Relaxed structures: CaMgGa3

In CaMgGa3, every Mg atom was replaced by Al, Zn or Ag. Each began in the structure of CaMgGa3, and the atoms and the lattice relaxed within its symmetry.

CaMgGa3 (I-4m2), relaxed in r2SCAN+SOC (our DFT code):
{"group": "I-4m2", "cell": {"a": 4.255, "c": 11.38}, "sites": [["Ca", "2a", 0, 0, 0], ["Ga", "2d", 0, 0.5, 0.75], ["Ga", "4e", 0, 0, 0.392], ["Mg", "2c", 0, 0.5, 0.25]]}

CaMgGa3 (I-4m2), relaxed in WC (SIESTA):
{"group": "I-4m2", "cell": {"a": 4.248, "c": 11.438}, "sites": [["Ca", "2a", 0, 0, 0], ["Ga", "2d", 0, 0.5, 0.75], ["Ga", "4e", 0, 0, 0.3925], ["Mg", "2c", 0, 0.5, 0.25]]}

CaAlGa3 (I-4m2), relaxed in PBEsol (our DFT code):
{"group": "I-4m2", "cell": {"a": 4.262, "c": 10.77}, "sites": [["Al", "2c", 0, 0.5, 0.25], ["Ca", "2a", 0, 0, 0], ["Ga", "2d", 0, 0.5, 0.75], ["Ga", "4e", 0, 0, 0.3867]]}

CaAlGa3 (I-4m2), relaxed in r2SCAN+SOC (our DFT code):
{"group": "I-4m2", "cell": {"a": 4.283, "c": 10.795}, "sites": [["Al", "2c", 0, 0.5, 0.25], ["Ca", "2a", 0, 0, 0], ["Ga", "2d", 0, 0.5, 0.75], ["Ga", "4e", 0, 0, 0.3863]]}

CaAlGa3 (I-4m2), relaxed in WC (SIESTA):
{"group": "I-4m2", "cell": {"a": 4.281, "c": 10.834}, "sites": [["Al", "2c", 0, 0.5, 0.25], ["Ca", "2a", 0, 0, 0], ["Ga", "2d", 0, 0.5, 0.75], ["Ga", "4e", 0, 0, 0.3868]]}

CaZnGa3 (I-4m2), relaxed in WC (SIESTA):
{"group": "I-4m2", "cell": {"a": 4.16, "c": 10.917}, "sites": [["Ca", "2a", 0, 0, 0], ["Ga", "2d", 0, 0.5, 0.75], ["Ga", "4e", 0, 0, 0.3878], ["Zn", "2c", 0, 0.5, 0.25]]}

CaAgGa3 (I-4m2), relaxed in WC (SIESTA):
{"group": "I-4m2", "cell": {"a": 4.242, "c": 10.99}, "sites": [["Ag", "2c", 0, 0.5, 0.25], ["Ca", "2a", 0, 0, 0], ["Ga", "2d", 0, 0.5, 0.75], ["Ga", "4e", 0, 0, 0.3882]]}

CaAgGa3 (I-4m2), held on the lattice of CaMgGa3, relaxed in r2SCAN (our DFT code):
{"group": "I-4m2", "cell": {"a": 4.255, "c": 11.383}, "sites": [["Ag", "2c", 0, 0.5, 0.25], ["Ca", "2a", 0, 0, 0], ["Ga", "2d", 0, 0.5, 0.75], ["Ga", "4e", 0, 0, 0.3884]]}

CaAgGa3 (I-4m2), held on the lattice of CaMgGa3, relaxed in PBEsol (our DFT code):
{"group": "I-4m2", "cell": {"a": 4.23, "c": 11.363}, "sites": [["Ag", "2c", 0, 0.5, 0.25], ["Ca", "2a", 0, 0, 0], ["Ga", "2d", 0, 0.5, 0.75], ["Ga", "4e", 0, 0, 0.3885]]}

CaAgGa3 (I-4m2), held on the lattice of CaMgGa3, relaxed in r2SCAN+SOC (our DFT code):
{"group": "I-4m2", "cell": {"a": 4.255, "c": 11.379}, "sites": [["Ag", "2c", 0, 0.5, 0.25], ["Ca", "2a", 0, 0, 0], ["Ga", "2d", 0, 0.5, 0.75], ["Ga", "4e", 0, 0, 0.3884]]}

CaAgGa3 (I-4m2), held on the lattice of CaMgGa3, relaxed in WC (SIESTA):
{"group": "I-4m2", "cell": {"a": 4.248, "c": 11.437}, "sites": [["Ag", "2c", 0, 0.5, 0.25], ["Ca", "2a", 0, 0, 0], ["Ga", "2d", 0, 0.5, 0.75], ["Ga", "4e", 0, 0, 0.3889]]}
